Relaxed structures from a DFT study of O on S's site in free-standing monolayer GeS (puckered)

They can include metastable forms and reference structures, such as a clean host or a free molecule. Learned potentials proposed many of the starting structures, and made any amorphous part.

A slab (Ge50OS49, charge +2), relaxed in HSE06:
100
Lattice="17.7165 0 0 0 23.2662 0 0 0 19" pbc="T T F"
Ge 0.019 4.671 7.942
S 1.68 21.824 7.945
Ge 3.639 0.207 7.974
Ge 3.599 4.624 7.993
Ge 0.003 9.228 8.004
Ge 3.585 9.219 8.003
Ge 7.115 9.183 8.034
Ge 14.148 9.21 8.037
Ge 3.558 13.849 8.038
Ge 17.714 13.832 8.032
Ge 17.643 18.386 7.951
Ge 7.199 0.096 8.091
Ge 7.124 4.56 8.06
Ge 10.66 4.57 8.091
Ge 14.179 4.608 8.071
Ge 10.64 9.164 8.058
Ge 7.079 13.891 8.056
Ge 10.605 13.902 8.072
Ge 14.143 13.866 8.068
Ge 14.163 18.548 8.148
Ge 3.473 18.611 8.089
Ge 10.724 0.083 8.231
S 1.784 3.035 8.225
Ge 10.623 18.692 8.18
Ge 7.054 18.771 8.193
S 5.318 2.938 8.346
S 15.994 2.995 8.289
S 1.794 7.622 8.293
S 5.336 7.585 8.34
S 15.939 7.618 8.327
S 1.785 12.249 8.342
S 5.326 21.786 8.308
Ge 14.231 0.211 8.372
S 8.893 2.953 8.423
S 12.455 2.955 8.442
S 8.871 7.553 8.371
S 12.417 7.559 8.396
S 5.332 12.267 8.366
S 8.842 12.299 8.396
S 12.365 12.286 8.398
S 15.927 12.261 8.359
S 1.782 16.947 8.379
S 15.893 16.859 8.376
S 12.369 17.022 8.455
S 8.807 17.147 8.5
S 5.254 17.164 8.536
S 8.938 21.732 8.479
S 12.545 21.773 8.611
S 16.051 21.773 8.855
Ge 0.247 22.712 9.456
O 0.152 1.082 10.062
Ge 1.534 20.772 10.161
S 3.423 0.699 10.298
S 0.031 5.332 10.255
S 3.546 5.28 10.302
S 0.007 9.915 10.312
S 3.557 9.911 10.313
S 7.095 9.905 10.335
S 14.167 9.926 10.338
S 17.695 19.142 10.325
S 7.074 0.72 10.416
S 7.082 5.254 10.356
S 10.651 5.265 10.39
S 14.237 5.261 10.38
S 10.622 9.909 10.351
S 0.005 14.549 10.352
S 3.541 14.579 10.356
S 14.147 14.585 10.386
S 7.056 14.674 10.361
S 10.586 14.664 10.374
S 10.686 0.781 10.534
Ge 1.67 2.36 10.503
S 14.149 19.213 10.501
S 10.637 19.411 10.493
S 7.006 19.56 10.476
S 3.406 19.651 10.471
S 14.314 0.914 10.63
Ge 16.169 2.458 10.569
Ge 1.804 6.935 10.593
Ge 5.319 6.89 10.643
Ge 15.984 6.935 10.627
Ge 1.784 11.509 10.645
Ge 5.346 21.307 10.645
Ge 5.278 2.33 10.658
Ge 8.856 6.876 10.676
Ge 12.433 6.878 10.699
Ge 5.326 11.507 10.663
Ge 8.853 11.513 10.686
Ge 12.386 11.518 10.689
Ge 15.949 11.517 10.658
Ge 1.762 16.132 10.7
Ge 15.942 16.126 10.696
Ge 12.383 16.208 10.746
Ge 8.862 2.361 10.756
Ge 12.408 2.488 10.796
Ge 5.268 16.189 10.789
Ge 8.826 16.266 10.758
Ge 8.889 21.073 10.792
Ge 12.438 20.939 10.872
Ge 15.907 20.633 11.058

A slab (Ge50OS49), relaxed in HSE06:
100
Lattice="17.7165 0 0 0 23.2662 0 0 0 19" pbc="T T F"
Ge 0.001 4.641 8.082
Ge 3.528 23.148 8.147
Ge 14.188 23.147 8.145
Ge -0.001 0.053 8.188
Ge 3.563 4.617 8.175
Ge 7.09 4.577 8.214
Ge 10.627 4.578 8.214
Ge 14.155 4.619 8.175
Ge 7.075 23.189 8.218
Ge 10.641 23.189 8.218
S 15.951 3.024 8.349
Ge 7.091 9.24 8.295
Ge 10.626 9.24 8.295
Ge 0 9.271 8.261
Ge 3.56 9.262 8.275
Ge 14.157 9.262 8.275
Ge 0 13.902 8.31
Ge 3.551 13.902 8.315
Ge 7.09 13.906 8.326
Ge 10.627 13.906 8.326
Ge 14.166 13.903 8.315
Ge 0 18.535 8.274
Ge 3.531 18.553 8.289
Ge 7.087 18.563 8.303
Ge 10.629 18.562 8.302
Ge 14.185 18.552 8.288
S 1.766 3.024 8.351
S 5.302 2.975 8.474
S 8.859 2.963 8.507
S 12.415 2.976 8.473
S 1.779 7.661 8.532
S 15.939 7.661 8.533
S 5.312 21.565 8.522
S 12.404 21.564 8.522
S 5.316 7.635 8.572
S 8.859 7.625 8.58
S 12.401 7.635 8.572
S 1.776 12.296 8.609
S 5.322 12.295 8.623
S 8.858 12.297 8.631
S 12.395 12.295 8.623
S 15.941 12.296 8.609
S 1.774 16.934 8.605
S 15.943 16.933 8.604
S 5.309 16.963 8.621
S 8.858 16.956 8.626
S 12.407 16.962 8.621
S 1.715 21.632 8.555
S 8.858 21.599 8.558
S 16 21.631 8.556
O 0 0.949 9.917
S 3.449 0.651 10.404
S 14.268 0.652 10.402
S 0 5.278 10.41
S 7.047 0.672 10.501
S 10.67 0.672 10.5
S 3.524 5.262 10.49
S 7.079 5.261 10.52
S 10.638 5.261 10.52
S 14.194 5.262 10.491
Ge 1.492 2.1 10.561
Ge 16.224 2.1 10.56
S 0 9.948 10.567
S 3.544 9.946 10.579
S 7.088 9.941 10.594
S 10.629 9.941 10.594
S 14.173 9.947 10.579
S 0 14.617 10.604
S 3.545 14.621 10.608
S 7.085 14.634 10.617
S 10.632 14.634 10.617
S 14.172 14.622 10.608
S 0 19.277 10.556
S 3.522 19.317 10.572
S 7.08 19.313 10.585
S 10.637 19.312 10.584
S 14.194 19.315 10.571
Ge 5.234 2.271 10.765
Ge 8.859 2.258 10.803
Ge 12.483 2.272 10.764
Ge 1.755 6.873 10.802
Ge 5.299 6.86 10.847
Ge 12.419 6.859 10.848
Ge 15.962 6.873 10.803
Ge 1.745 20.911 10.847
Ge 5.301 20.929 10.836
Ge 12.416 20.928 10.836
Ge 15.97 20.909 10.848
Ge 8.859 6.86 10.856
Ge 5.315 11.548 10.908
Ge 8.859 11.546 10.914
Ge 12.402 11.549 10.908
Ge 1.771 11.552 10.894
Ge 15.946 11.552 10.894
Ge 1.77 16.228 10.901
Ge 5.309 16.237 10.914
Ge 8.858 16.243 10.918
Ge 12.407 16.237 10.914
Ge 15.947 16.228 10.901
Ge 8.859 20.921 10.864

A slab (Ge50OS49, charge -1, net moment 1 μB), relaxed in r2SCAN+rVV10:
100
Lattice="17.6653 0 0 0 23.0312 0 0 0 19" pbc="T T F"
Ge 0.122 22.916 8.058
Ge 3.585 22.867 8.121
Ge 17.64 4.576 8.244
Ge 7.114 18.347 8.229
Ge 10.63 18.349 8.238
Ge 0.01 18.353 8.154
Ge 3.582 18.371 8.192
Ge 14.147 18.371 8.221
Ge 7.112 22.934 8.19
Ge 10.642 22.985 8.228
Ge 14.212 22.973 8.198
Ge 3.434 4.479 8.332
Ge 6.995 4.51 8.31
Ge 10.575 4.543 8.31
Ge 14.074 4.628 8.256
Ge 3.523 9.147 8.328
Ge 7.024 9.133 8.337
Ge 0.004 9.182 8.305
Ge 10.534 9.185 8.319
Ge 14.101 9.206 8.302
Ge 0.008 13.773 8.264
Ge 3.546 13.78 8.28
Ge 7.067 13.783 8.306
Ge 10.594 13.77 8.302
Ge 14.126 13.765 8.28
S 1.861 21.17 8.252
S 5.396 21.273 8.414
S 15.93 21.318 8.393
S 5.344 16.741 8.541
S 15.896 16.738 8.499
S 1.797 16.759 8.486
S 8.897 21.346 8.492
S 12.413 21.383 8.498
S 1.641 2.933 8.597
S 5.232 2.897 8.569
S 8.805 2.934 8.575
S 12.371 2.969 8.588
S 15.84 3.033 8.574
S 5.264 7.527 8.649
S 8.796 7.542 8.633
S 1.75 7.562 8.627
S 12.321 7.605 8.591
S 15.876 7.607 8.59
S 1.775 12.173 8.589
S 5.304 12.171 8.609
S 8.824 12.167 8.612
S 12.356 12.155 8.599
S 15.901 12.165 8.585
S 8.877 16.729 8.555
S 12.391 16.745 8.555
O 0.258 0.314 9.82
S 3.483 0.431 10.402
S 0.025 19.059 10.419
S 7.06 0.567 10.494
S 10.628 0.616 10.526
S 14.239 0.603 10.507
S 0.015 14.503 10.545
S 3.558 19.09 10.472
S 7.114 19.06 10.507
S 10.65 19.075 10.518
S 14.185 19.099 10.504
S 3.476 5.188 10.637
S 7.021 5.189 10.617
S 10.579 5.242 10.608
S 14.092 5.323 10.57
S 17.611 5.271 10.569
S 3.521 9.879 10.62
S 7.045 9.867 10.627
S 10.574 9.875 10.619
S 14.12 9.883 10.606
S 17.66 9.886 10.604
S 3.541 14.506 10.563
S 7.08 14.488 10.598
S 10.617 14.47 10.595
S 14.149 14.474 10.569
Ge 1.775 20.739 10.589
Ge 1.077 1.671 10.678
Ge 5.33 20.701 10.737
Ge 15.975 20.731 10.693
Ge 5.148 2.05 10.824
Ge 1.778 16.136 10.798
Ge 5.316 16.116 10.845
Ge 15.91 16.114 10.807
Ge 8.872 20.677 10.795
Ge 12.419 20.702 10.793
Ge 8.816 2.172 10.851
Ge 12.485 2.191 10.871
Ge 15.79 2.453 10.867
Ge 1.734 6.823 10.923
Ge 5.246 6.78 10.942
Ge 8.783 6.805 10.923
Ge 12.32 6.899 10.887
Ge 15.874 6.901 10.888
Ge 1.762 11.495 10.893
Ge 5.287 11.484 10.909
Ge 8.809 11.481 10.912
Ge 12.348 11.484 10.9
Ge 15.894 11.493 10.888
Ge 8.856 16.095 10.862
Ge 12.388 16.088 10.857

A slab (Ge50OS49, charge -1, net moment 1 μB), relaxed in r2SCAN+rVV10:
100
Lattice="17.6653 0 0 0 23.0312 0 0 0 19" pbc="T T F"
Ge 0.002 4.638 8.102
Ge 0.002 0.113 8.162
Ge 3.564 4.611 8.202
Ge 7.072 4.556 8.247
Ge 10.594 4.556 8.248
Ge 14.103 4.61 8.204
Ge 7.069 18.34 8.247
Ge 10.596 18.339 8.247
Ge 3.518 22.924 8.179
Ge 10.627 22.949 8.247
Ge 14.146 22.922 8.181
Ge 7.04 22.951 8.247
Ge 0 9.218 8.277
Ge 3.552 9.21 8.29
Ge 7.073 9.192 8.317
Ge 10.596 9.192 8.318
Ge 14.115 9.21 8.292
Ge 0.001 13.81 8.309
Ge 3.543 13.796 8.298
Ge 7.073 13.776 8.303
Ge 10.595 13.777 8.304
Ge 14.124 13.798 8.301
Ge 0.002 18.377 8.295
Ge 3.546 18.401 8.318
Ge 14.121 18.399 8.319
S 1.769 3.028 8.359
S 15.898 3.028 8.359
S 8.833 2.944 8.538
S 5.288 2.96 8.503
S 12.379 2.96 8.504
S 1.774 7.605 8.542
S 15.892 7.605 8.543
S 5.311 16.728 8.531
S 12.355 16.727 8.532
S 5.282 21.34 8.547
S 12.383 21.337 8.549
S 5.302 7.58 8.588
S 8.834 7.572 8.596
S 12.365 7.58 8.59
S 8.834 12.146 8.6
S 1.768 12.185 8.593
S 5.301 12.166 8.597
S 12.366 12.167 8.599
S 15.898 12.186 8.594
S 8.833 16.728 8.554
S 1.771 16.759 8.556
S 15.897 16.759 8.557
S 8.833 21.374 8.555
S 1.67 21.462 8.582
S 15.997 21.462 8.579
O 0.002 0.992 9.926
S 3.433 0.657 10.439
S 14.232 0.654 10.441
S 0.001 5.254 10.437
S 7.025 0.659 10.535
S 10.64 0.658 10.536
S 3.512 5.232 10.523
S 14.155 5.231 10.525
S 7.068 19.049 10.535
S 10.596 19.047 10.535
Ge 1.492 2.122 10.579
Ge 16.176 2.119 10.578
S 7.059 5.234 10.555
S 10.607 5.234 10.556
S 0.001 9.878 10.581
S 3.53 9.875 10.592
S 7.064 9.868 10.615
S 10.603 9.868 10.616
S 14.137 9.875 10.594
S 0.001 14.492 10.594
S 3.537 14.492 10.581
S 7.064 14.471 10.586
S 10.602 14.472 10.588
S 14.13 14.494 10.584
S 0.003 18.994 10.595
S 3.52 19.04 10.575
S 14.15 19.04 10.576
Ge 8.833 2.235 10.836
Ge 5.219 2.257 10.799
Ge 12.446 2.256 10.799
Ge 1.752 6.849 10.818
Ge 15.915 6.848 10.819
Ge 5.296 16.125 10.841
Ge 12.37 16.127 10.843
Ge 8.833 20.639 10.847
Ge 5.283 6.833 10.868
Ge 8.833 6.835 10.877
Ge 12.384 6.831 10.87
Ge 1.766 11.495 10.882
Ge 5.297 11.489 10.893
Ge 8.834 11.486 10.898
Ge 12.37 11.489 10.895
Ge 15.902 11.495 10.884
Ge 1.769 16.129 10.858
Ge 8.832 16.078 10.862
Ge 15.9 16.13 10.859
Ge 5.234 20.61 10.858
Ge 12.431 20.607 10.859
Ge 1.447 20.887 10.894
Ge 16.218 20.883 10.891

A slab (Ge50OS49, charge -1, net moment 1 μB), relaxed in r2SCAN+rVV10:
100
Lattice="17.6653 0 0 0 23.0312 0 0 0 19" pbc="T T F"
Ge 0 4.598 8.086
Ge 0.001 0.076 8.18
Ge 7.076 4.547 8.226
Ge 10.588 4.547 8.228
Ge 3.551 4.587 8.191
Ge 14.115 4.587 8.194
Ge 0 9.177 8.246
Ge 3.521 22.947 8.153
Ge 14.143 22.948 8.155
Ge 7.067 22.978 8.219
Ge 10.598 22.979 8.221
Ge 3.551 9.178 8.272
Ge 7.085 9.153 8.29
Ge 10.581 9.153 8.291
Ge 14.113 9.178 8.274
Ge 0 13.765 8.284
Ge 3.543 13.775 8.301
Ge 7.081 13.777 8.308
Ge 10.584 13.777 8.309
Ge 14.121 13.775 8.302
Ge 0 18.36 8.251
Ge 3.52 18.392 8.28
Ge 7.078 18.393 8.287
Ge 10.588 18.393 8.288
Ge 14.145 18.391 8.281
S 1.762 2.985 8.356
S 15.904 2.984 8.358
S 8.833 2.92 8.514
S 5.286 2.951 8.495
S 12.379 2.952 8.498
S 1.774 7.573 8.527
S 15.891 7.575 8.528
S 1.71 21.422 8.533
S 5.299 21.361 8.518
S 8.833 21.372 8.549
S 12.367 21.362 8.521
S 15.955 21.425 8.536
S 8.833 7.519 8.576
S 5.303 7.558 8.583
S 12.362 7.558 8.585
S 1.772 12.165 8.588
S 5.31 12.174 8.614
S 8.833 12.151 8.61
S 12.355 12.175 8.615
S 15.893 12.166 8.589
S 1.77 16.764 8.582
S 5.294 16.804 8.608
S 8.833 16.77 8.603
S 12.371 16.804 8.609
S 15.895 16.764 8.583
O 0.002 0.932 9.938
S 3.441 0.626 10.426
S 14.225 0.627 10.429
S 0 5.237 10.425
S 7.026 0.667 10.515
S 10.639 0.668 10.517
S 3.505 5.19 10.519
S 7.055 5.213 10.543
S 10.61 5.213 10.545
S 14.16 5.189 10.521
S -0.001 19.092 10.542
Ge 1.492 2.09 10.578
Ge 16.171 2.091 10.581
S 3.531 9.835 10.586
S 7.066 9.846 10.598
S 10.598 9.846 10.6
S 14.134 9.835 10.588
S 0 9.856 10.562
S 0 14.477 10.588
S 3.533 14.463 10.605
S 7.062 14.493 10.61
S 10.603 14.493 10.611
S 14.132 14.462 10.607
S 3.505 19.118 10.575
S 7.057 19.121 10.582
S 10.608 19.121 10.583
S 14.16 19.116 10.577
Ge 5.207 2.254 10.794
Ge 8.832 2.251 10.82
Ge 12.459 2.256 10.797
Ge 1.755 6.823 10.815
Ge 15.91 6.825 10.815
Ge 1.736 20.731 10.834
Ge 5.276 20.73 10.84
Ge 12.39 20.729 10.843
Ge 15.928 20.729 10.836
Ge 5.267 6.797 10.873
Ge 8.832 6.811 10.87
Ge 12.398 6.797 10.876
Ge 5.291 11.443 10.912
Ge 12.375 11.443 10.914
Ge 1.77 11.454 10.888
Ge 8.832 11.451 10.91
Ge 15.894 11.455 10.888
Ge 1.769 16.082 10.889
Ge 5.283 16.086 10.911
Ge 8.832 16.099 10.907
Ge 12.383 16.086 10.913
Ge 15.895 16.082 10.889
Ge 8.833 20.725 10.865

A slab (Ge50OS49, charge -1, net moment 1 μB), relaxed in HSE06:
100
Lattice="17.7165 0 0 0 23.2662 0 0 0 19" pbc="T T F"
Ge 0.144 23.112 8.062
Ge 3.617 23.063 8.133
Ge 0.018 18.531 8.165
Ge 3.603 18.549 8.205
Ge 7.146 18.519 8.239
Ge 10.671 18.515 8.244
Ge 14.195 18.539 8.227
Ge 7.146 23.132 8.191
Ge 10.683 23.192 8.233
Ge 14.26 23.182 8.202
Ge 3.439 4.502 8.342
Ge 7.005 4.531 8.318
Ge 10.593 4.576 8.312
Ge 17.685 4.621 8.251
Ge 14.096 4.68 8.258
Ge 3.53 9.233 8.332
Ge 7.04 9.224 8.337
Ge 0.003 9.27 8.31
Ge 10.562 9.276 8.321
Ge 14.141 9.298 8.305
Ge 0.011 13.908 8.271
Ge 3.558 13.917 8.286
Ge 7.091 13.917 8.311
Ge 10.629 13.904 8.307
Ge 14.173 13.9 8.286
S 1.886 21.364 8.259
S 5.43 21.466 8.418
S 15.98 21.525 8.407
S 1.81 16.937 8.492
S 5.37 16.915 8.546
S 15.951 16.911 8.503
S 8.938 21.549 8.497
S 12.46 21.592 8.508
S 5.239 2.919 8.591
S 1.629 2.971 8.615
S 8.824 2.963 8.587
S 12.397 3.012 8.593
S 15.867 3.093 8.569
S 1.752 7.649 8.636
S 8.817 7.636 8.636
S 12.353 7.698 8.594
S 15.918 7.698 8.594
S 1.783 12.309 8.595
S 5.32 12.308 8.613
S 8.853 12.302 8.613
S 12.397 12.29 8.601
S 15.951 12.3 8.589
S 8.912 16.897 8.561
S 12.435 16.911 8.559
S 5.278 7.618 8.654
O 0.29 0.296 9.812
S 3.511 0.409 10.407
S 0.034 19.248 10.426
S 7.091 0.552 10.487
S 10.664 0.618 10.521
S 14.278 0.621 10.499
S 0.021 14.659 10.544
S 7.15 19.246 10.512
S 3.585 19.274 10.48
S 10.692 19.26 10.519
S 14.23 19.278 10.504
S 3.484 5.259 10.634
S 7.037 5.255 10.611
S 10.6 5.312 10.599
S 17.651 5.339 10.568
S 14.122 5.393 10.564
S 3.531 9.992 10.615
S 7.065 9.983 10.619
S 10.605 9.99 10.614
S 14.161 9.996 10.602
S 17.711 9.998 10.6
S 7.107 14.638 10.596
S 10.655 14.619 10.594
S 14.197 14.626 10.568
S 3.557 14.663 10.562
Ge 1.8 20.922 10.592
Ge 1.079 1.658 10.676
Ge 5.363 20.892 10.737
Ge 16.021 20.908 10.699
Ge 5.171 2.027 10.833
Ge 1.789 16.293 10.797
Ge 5.339 16.269 10.843
Ge 15.963 16.269 10.805
Ge 8.912 20.864 10.795
Ge 12.464 20.885 10.795
Ge 8.841 2.164 10.851
Ge 12.516 2.199 10.865
Ge 15.827 2.477 10.858
Ge 5.26 6.846 10.938
Ge 1.733 6.887 10.924
Ge 8.801 6.871 10.917
Ge 12.346 6.966 10.883
Ge 15.912 6.968 10.884
Ge 1.767 11.606 10.891
Ge 5.303 11.596 10.905
Ge 8.835 11.595 10.906
Ge 12.385 11.598 10.895
Ge 15.941 11.605 10.885
Ge 8.889 16.244 10.862
Ge 12.429 16.237 10.855

A slab (Ge50OS49, charge -1, net moment 1 μB), relaxed in HSE06:
100
Lattice="17.7165 0 0 0 23.2662 0 0 0 19" pbc="T T F"
Ge 0 4.686 8.095
Ge -0.001 0.098 8.166
Ge 7.094 4.589 8.243
Ge 10.623 4.589 8.243
Ge 3.58 4.652 8.196
Ge 14.136 4.652 8.197
Ge 7.094 18.478 8.23
Ge 10.624 18.478 8.23
Ge 3.529 23.123 8.19
Ge 14.187 23.125 8.191
S 1.774 3.076 8.349
S 15.943 3.076 8.349
Ge 0.001 9.306 8.287
Ge 3.56 9.297 8.301
Ge 7.091 9.279 8.323
Ge 10.626 9.279 8.323
Ge 14.157 9.297 8.3
Ge 0.001 13.932 8.315
Ge 3.55 13.919 8.307
Ge 7.092 13.893 8.306
Ge 10.626 13.892 8.306
Ge 14.168 13.918 8.306
Ge 0.001 18.536 8.288
Ge 3.57 18.551 8.321
Ge 14.149 18.552 8.321
Ge 7.056 23.148 8.251
Ge 10.661 23.149 8.252
S 5.304 2.997 8.5
S 8.858 2.978 8.535
S 12.413 2.998 8.501
S 1.778 7.692 8.55
S 15.939 7.692 8.55
S 1.775 16.918 8.548
S 5.333 16.867 8.517
S 8.86 16.864 8.537
S 12.386 16.868 8.517
S 15.942 16.918 8.548
S 5.316 7.668 8.592
S 8.858 7.661 8.6
S 12.401 7.668 8.592
S 1.772 12.307 8.604
S 5.311 12.287 8.606
S 8.859 12.263 8.603
S 12.406 12.287 8.606
S 15.946 12.307 8.603
S 5.294 21.54 8.568
S 12.423 21.541 8.569
S 8.859 21.58 8.563
S 1.664 21.68 8.603
S 16.05 21.68 8.603
O -0.001 1.023 9.903
S 3.44 0.675 10.431
S 14.277 0.676 10.432
S 0 5.312 10.425
S 7.046 0.667 10.525
S 10.671 0.668 10.526
S 3.526 5.296 10.511
S 7.08 5.294 10.542
S 10.636 5.294 10.542
S 14.191 5.296 10.511
S 7.099 19.204 10.512
S 10.619 19.204 10.512
Ge 1.494 2.143 10.559
Ge 16.222 2.144 10.559
S 0.001 9.982 10.585
S 3.539 9.978 10.597
S 7.084 9.973 10.616
S 10.634 9.973 10.615
S 14.178 9.978 10.597
S 0.001 14.64 10.59
S 3.547 14.642 10.581
S 7.086 14.604 10.582
S 10.633 14.603 10.582
S 14.171 14.641 10.581
S 0 19.166 10.586
S 3.549 19.182 10.573
S 14.169 19.184 10.573
Ge 8.858 2.241 10.826
Ge 5.239 2.267 10.788
Ge 12.478 2.268 10.789
Ge 1.756 6.905 10.814
Ge 15.961 6.906 10.814
Ge 8.859 16.212 10.845
Ge 1.774 16.278 10.846
Ge 5.32 16.27 10.826
Ge 12.399 16.269 10.826
Ge 15.944 16.277 10.846
Ge 8.859 20.795 10.839
Ge 5.301 6.893 10.862
Ge 8.858 6.893 10.87
Ge 12.416 6.893 10.862
Ge 1.77 11.598 10.886
Ge 5.311 11.592 10.895
Ge 8.859 11.59 10.895
Ge 12.406 11.592 10.895
Ge 15.947 11.598 10.886
Ge 5.257 20.751 10.863
Ge 12.46 20.752 10.863
Ge 1.43 21.065 10.906
Ge 16.281 21.061 10.905

A slab (Ge50OS49, charge -2), relaxed in r2SCAN+rVV10:
100
Lattice="17.6653 0 0 0 23.0312 0 0 0 19" pbc="T T F"
Ge 7.076 13.773 8.133
Ge 10.595 13.77 8.132
Ge 7.084 18.302 8.081
Ge 10.585 18.302 8.079
Ge 0.001 18.418 8.105
Ge 3.519 22.946 8.128
Ge 14.148 22.952 8.129
Ge 7.055 4.532 8.235
Ge 10.611 4.532 8.235
Ge 3.518 4.591 8.211
Ge 14.147 4.593 8.21
Ge 0.001 4.664 8.18
Ge 0.002 9.227 8.206
Ge 3.542 9.217 8.203
Ge 7.072 9.209 8.203
Ge 10.596 9.209 8.203
Ge 14.126 9.217 8.203
Ge 0.002 13.825 8.163
Ge 3.532 13.826 8.16
Ge 14.138 13.822 8.158
Ge 3.589 18.402 8.237
Ge 14.08 18.403 8.234
S 1.818 21.256 8.213
S 15.853 21.263 8.213
Ge 7.026 22.939 8.213
Ge 10.639 22.942 8.211
S 5.349 16.67 8.341
S 12.322 16.672 8.341
S 8.835 12.125 8.414
S 5.28 12.187 8.447
S 12.389 12.184 8.447
S 8.835 16.683 8.373
S 1.766 16.789 8.399
S 15.901 16.79 8.399
S 8.833 2.938 8.538
S 5.267 2.964 8.526
S 12.399 2.965 8.525
S 1.728 3.064 8.524
S 15.938 3.066 8.522
S 1.769 7.625 8.511
S 5.306 7.606 8.502
S 8.834 7.598 8.514
S 12.362 7.606 8.502
S 15.899 7.624 8.511
S 1.769 12.203 8.461
S 15.901 12.2 8.46
S 5.283 21.338 8.504
S 12.384 21.343 8.5
S 8.834 21.371 8.453
Ge 0.005 22.748 8.818
S 3.36 0.632 10.414
S 14.304 0.634 10.417
S 7.074 14.431 10.409
S 10.597 14.43 10.409
S 0.001 14.51 10.432
S 3.533 14.542 10.438
S 14.136 14.539 10.435
S 7.103 18.986 10.372
S 10.567 18.988 10.371
S 0.001 19.113 10.374
S 7.032 0.612 10.508
S 10.633 0.613 10.506
S 3.542 5.338 10.514
S 7.062 5.279 10.521
S 10.604 5.279 10.52
S 14.125 5.338 10.514
S 0.002 5.354 10.52
S 0.002 9.937 10.495
S 3.534 9.927 10.491
S 7.062 9.926 10.487
S 10.606 9.924 10.487
S 14.135 9.925 10.491
S 3.627 18.838 10.509
S 14.044 18.849 10.505
Ge 1.437 21.02 10.534
Ge 16.224 21.013 10.534
Ge 8.835 11.549 10.726
Ge 8.835 16.03 10.684
Ge 1.761 16.166 10.693
Ge 5.327 16.157 10.661
Ge 12.343 16.154 10.66
Ge 15.906 16.163 10.693
Ge 8.834 20.581 10.715
O 0 1.691 10.844
Ge 5.168 2.15 10.795
Ge 8.833 2.19 10.822
Ge 12.496 2.152 10.795
Ge 1.784 6.942 10.814
Ge 5.316 6.915 10.799
Ge 8.833 6.875 10.806
Ge 12.352 6.915 10.798
Ge 15.884 6.941 10.814
Ge 5.301 11.546 10.75
Ge 12.368 11.544 10.751
Ge 1.772 11.552 10.758
Ge 15.897 11.551 10.758
Ge 5.244 20.489 10.784
Ge 12.422 20.495 10.78
Ge 1.635 2.48 10.921
Ge 16.033 2.483 10.92

A slab (Ge50OS49, charge -2), relaxed in r2SCAN+rVV10:
100
Lattice="17.6653 0 0 0 23.0312 0 0 0 19" pbc="T T F"
Ge 0.016 18.317 7.95
Ge 3.569 18.355 8.004
Ge 14.142 18.358 8.037
Ge 0.012 13.758 8.088
Ge 3.556 13.775 8.114
Ge 7.059 13.784 8.145
Ge 10.577 13.769 8.14
Ge 14.116 13.752 8.103
Ge 7.107 18.359 8.052
Ge 10.633 18.357 8.064
S 1.843 21.175 8.119
Ge 0.09 22.904 8.055
Ge 3.587 22.872 8.084
Ge 7.106 22.866 8.077
Ge 14.213 22.928 8.114
Ge 0.026 4.558 8.235
Ge 14.01 4.694 8.159
Ge 0.04 9.187 8.207
Ge 10.485 9.178 8.245
Ge 14.083 9.222 8.197
S 5.375 21.21 8.24
S 15.923 21.235 8.202
Ge 10.612 22.997 8.222
Ge 3.542 9.102 8.268
Ge 7.012 9.068 8.277
S 1.798 16.707 8.27
S 5.333 16.723 8.328
S 15.891 16.703 8.279
S 8.881 21.261 8.296
S 12.405 21.351 8.344
S 15.792 3.126 8.388
Ge 7.012 4.424 8.407
Ge 10.608 4.459 8.434
S 12.34 12.147 8.441
S 1.785 12.165 8.431
S 15.898 12.152 8.416
S 8.88 16.724 8.353
S 12.385 16.722 8.356
Ge 3.373 4.345 8.457
S 12.287 7.639 8.532
S 15.885 7.649 8.501
S 5.308 12.164 8.466
S 8.81 12.169 8.47
S 1.761 7.55 8.597
S 5.26 7.471 8.641
S 8.789 7.505 8.621
S 5.225 2.837 8.685
S 8.833 2.878 8.703
S 1.535 2.862 8.845
S 12.483 2.995 8.79
O 0.193 0.11 9.853
S 0.031 18.98 10.209
S 3.539 19.039 10.279
S 7.105 19.008 10.319
S 14.184 19.038 10.315
S 10.655 19.051 10.34
S 3.504 0.269 10.371
S 7.062 0.386 10.404
S 14.388 0.38 10.432
S 0.01 14.497 10.355
S 3.543 14.512 10.383
S 7.075 14.52 10.42
S 10.609 14.482 10.418
S 14.145 14.473 10.378
Ge 1.759 20.693 10.443
S 10.619 0.401 10.497
S 17.564 5.331 10.547
S 14.101 5.469 10.472
S 0 9.935 10.488
S 3.524 9.915 10.531
S 7.038 9.896 10.536
S 10.557 9.926 10.526
S 14.113 9.931 10.487
Ge 15.984 20.661 10.503
Ge 15.694 2.406 10.633
Ge 1.773 16.14 10.587
Ge 5.306 16.15 10.636
Ge 15.909 16.121 10.59
Ge 5.313 20.661 10.563
Ge 8.869 20.673 10.605
Ge 12.428 20.678 10.625
S 3.461 5.195 10.71
S 7.023 5.186 10.691
S 10.591 5.286 10.685
Ge 1.769 11.544 10.746
Ge 15.893 11.542 10.731
Ge 8.854 16.131 10.659
Ge 12.386 16.1 10.654
Ge 0.673 1.54 10.848
Ge 12.312 6.983 10.845
Ge 15.879 7.011 10.817
Ge 5.29 11.523 10.776
Ge 8.789 11.528 10.78
Ge 12.338 11.536 10.752
Ge 5.168 1.811 10.877
Ge 8.889 1.888 10.919
Ge 1.714 6.842 10.907
Ge 8.773 6.824 10.936
Ge 5.246 6.78 10.954
Ge 13.126 2.341 11.05
